Relaxed crystal structures

NbSbF10 (P-1), relaxed in r2SCAN+rVV10:
{"group": "P-1", "cell": {"a": 5.564, "b": 7.175, "c": 9.065, "alpha": 86.72, "beta": 73.52, "gamma": 79.34}, "sites": [["Nb", "2i", 0.1705, 0.3617, 0.2133], ["Sb", "2i", 0.4765, 0.2289, 0.6823], ["F", "2i", -0.0114, 0.8038, 0.8498], ["F", "2i", 0.0592, 0.3338, 0.423], ["F", "2i", 0.1964, 0.45, 0.7302], ["F", "2i", 0.2089, 0.5334, 0.0511], ["F", "2i", 0.2422, 0.0813, 0.668], ["F", "2i", 0.2391, 0.9651, 0.3544], ["F", "2i", 0.3116, 0.5882, 0.2967], ["F", "2i", 0.4127, 0.1935, 0.8957], ["F", "2i", 0.4594, 0.6993, 0.5244], ["F", "2i", 0.4958, 0.234, 0.1745]]}

NO2F (P-1), relaxed in r2SCAN+rVV10:
{"group": "P-1", "cell": {"a": 4.73, "b": 4.767, "c": 5.405, "alpha": 84.44, "beta": 105.26, "gamma": 119.31}, "sites": [["N", "2i", -0.0776, 0.2093, 0.2475], ["F", "2i", -0.0846, 0.8842, 0.2422], ["O", "2i", 0.1876, 0.4227, 0.2441], ["O", "2i", 0.6609, 0.1715, 0.2543]]}

NO2F (Cc), relaxed in r2SCAN+rVV10:
{"group": "Cc", "cell": {"a": 8.255, "b": 4.776, "c": 5.886, "beta": 119.93}, "sites": [["N", "4a", 0, 0.238, 0], ["O", "4a", 0.0201, 0.0044, 0.4957], ["O", "4a", 0.3898, 0.1073, 0.499], ["F", "4a", 0.1638, 0.3963, 0.0094]]}

NO2F (Cmc21), relaxed in r2SCAN+rVV10:
{"group": "Cmc2_1", "cell": {"a": 8.158, "b": 5.37, "c": 4.722}, "sites": [["N", "4a", 0, 0.2729, 0], ["F", "4a", 0, 0.2105, 0.322], ["O", "8b", 0.1342, 0.29, 0.9165]]}

BF3 (Cmc21), relaxed in r2SCAN+rVV10:
{"group": "Cmc2_1", "cell": {"a": 7.942, "b": 5.291, "c": 4.599}, "sites": [["B", "4a", 0, 0.2652, 0.0239], ["F", "4a", 0, 0.1556, 0.2817], ["F", "8b", 0.1426, 0.3256, 0.8986]]}
